Relaxed structures: Na(110) on Ti-ended Ti2AlN(0001) (211 MAX structure)

The metal film is strained to fit the substrate, and the learned potential PET-MAD placed it. DFT then relaxed the substrate's upper half and the film's two nearest planes, with the rest of the film rigid.

The strained film alone (28 Na atoms), relaxed in r2SCAN+rVV10:
28
Lattice="5.9419 0 0 2.9709 15.4374 0 0 0 34.2811" pbc="T T F"
Na 4.807 2.268 19.838
Na 1.835 4.481 19.838
Na 1.83 8.902 19.844
Na 7.779 13.268 19.841
Na 1.845 0.014 19.853
Na 4.81 6.721 19.859
Na 4.835 11.081 19.87
Na 4.837 0.056 22.763
Na 1.864 2.262 22.757
Na 4.834 4.477 22.765
Na 1.864 6.682 22.773
Na 4.837 8.886 22.801
Na 7.81 11.084 22.783
Na 4.839 13.284 22.796
Na 1.874 0.054 25.825
Na 4.845 2.259 25.825
Na 1.874 4.464 25.825
Na 4.845 6.67 25.825
Na 1.874 8.875 25.825
Na 4.845 11.08 25.825
Na 7.816 13.286 25.825
Na 4.845 0.054 28.802
Na 1.874 2.259 28.802
Na 4.845 4.464 28.802
Na 1.874 6.67 28.802
Na 4.845 8.875 28.802
Na 7.816 11.08 28.802
Na 4.845 13.286 28.802

The substrate's slab alone (24 Al, 24 N and 48 Ti atoms), relaxed in r2SCAN+rVV10:
96
Lattice="5.9419 0 0 2.9709 15.4374 0 0 0 34.2811" pbc="T T F"
Al 2.971 1.715 5.5
Al 5.942 1.715 5.5
Al 1.486 4.288 5.5
Al 4.457 4.288 5.5
Al 2.971 6.861 5.5
Al 5.942 6.861 5.5
Al 4.457 9.434 5.5
Al 7.427 9.434 5.5
Al 2.971 12.007 5.5
Al 5.942 12.007 5.5
Al 4.457 14.58 5.5
Al 7.427 14.58 5.5
Ti 1.486 0.858 7.725
Ti 4.456 0.858 7.725
Ti 2.971 3.43 7.725
Ti 5.942 3.43 7.725
Ti 1.486 6.003 7.725
Ti 4.456 6.003 7.725
Ti 2.971 8.576 7.725
Ti 5.942 8.576 7.725
Ti 4.456 11.149 7.725
Ti 7.427 11.149 7.725
Ti 2.971 13.722 7.725
Ti 5.942 13.722 7.725
N 0 0 8.906
N 2.971 0 8.906
N 1.486 2.573 8.906
N 4.457 2.573 8.906
N 2.971 5.145 8.906
N 5.942 5.145 8.906
N 1.486 7.718 8.906
N 4.457 7.718 8.906
N 2.971 10.291 8.906
N 5.942 10.291 8.906
N 4.457 12.864 8.906
N 7.427 12.864 8.906
Ti 2.971 1.715 10.068
Ti 5.942 1.715 10.068
Ti 1.486 4.288 10.068
Ti 4.456 4.288 10.068
Ti 2.971 6.861 10.068
Ti 5.942 6.861 10.068
Ti 4.456 9.434 10.068
Ti 7.427 9.434 10.068
Ti 2.971 12.007 10.068
Ti 5.942 12.007 10.068
Ti 4.456 14.58 10.068
Ti 7.427 14.58 10.068
Al 1.486 0.858 12.303
Al 4.456 0.858 12.303
Al 2.971 3.431 12.303
Al 5.942 3.431 12.303
Al 1.486 6.003 12.303
Al 4.456 6.003 12.303
Al 2.971 8.576 12.303
Al 5.942 8.576 12.303
Al 4.456 11.149 12.303
Al 7.427 11.149 12.303
Al 2.971 13.722 12.303
Al 5.942 13.722 12.303
Ti 2.969 1.714 14.547
Ti 5.94 1.714 14.547
Ti 1.484 4.287 14.547
Ti 4.454 4.287 14.547
Ti 2.969 6.86 14.547
Ti 5.94 6.86 14.547
Ti 4.455 9.433 14.547
Ti 7.425 9.433 14.547
Ti 2.969 12.005 14.547
Ti 5.94 12.005 14.547
Ti 4.455 14.578 14.547
Ti 7.425 14.578 14.547
N 1.483 2.571 15.709
N 4.454 2.571 15.709
N 2.969 5.144 15.709
N 5.94 5.144 15.709
N 4.454 7.717 15.709
N 7.425 7.717 15.709
N 2.969 10.29 15.709
N 5.94 10.29 15.709
N 4.454 12.863 15.709
N 7.425 12.863 15.709
N 5.94 15.435 15.709
N 8.911 15.435 15.709
Ti 1.484 0.856 16.838
Ti 4.455 0.856 16.838
Ti 2.969 3.429 16.838
Ti 5.94 3.429 16.838
Ti 1.484 6.002 16.838
Ti 4.455 6.002 16.838
Ti 2.969 8.575 16.838
Ti 5.94 8.575 16.838
Ti 4.455 11.147 16.838
Ti 7.425 11.147 16.838
Ti 2.969 13.72 16.838
Ti 5.94 13.72 16.838

The strained film alone (28 Na atoms), relaxed in r2SCAN+rVV10:
28
Lattice="5.9419 0 0 2.9709 15.4374 0 0 0 34.2811" pbc="T T F"
Na 1.892 0.041 19.25
Na 4.863 2.246 19.25
Na 1.892 4.452 19.25
Na 4.863 6.657 19.25
Na 1.892 8.862 19.25
Na 4.863 11.067 19.25
Na 7.834 13.273 19.25
Na 4.853 0.042 22.101
Na 1.882 2.247 22.101
Na 4.853 4.452 22.101
Na 1.882 6.658 22.101
Na 4.853 8.863 22.101
Na 7.824 11.068 22.101
Na 4.853 13.274 22.101
Na 1.885 0.042 25.054
Na 4.856 2.248 25.054
Na 1.885 4.453 25.054
Na 4.856 6.658 25.054
Na 1.885 8.864 25.054
Na 4.856 11.069 25.054
Na 7.827 13.274 25.054
Na 4.856 0.042 28.03
Na 1.885 2.248 28.03
Na 4.856 4.453 28.03
Na 1.885 6.658 28.03
Na 4.856 8.864 28.03
Na 7.827 11.069 28.03
Na 4.856 13.274 28.03
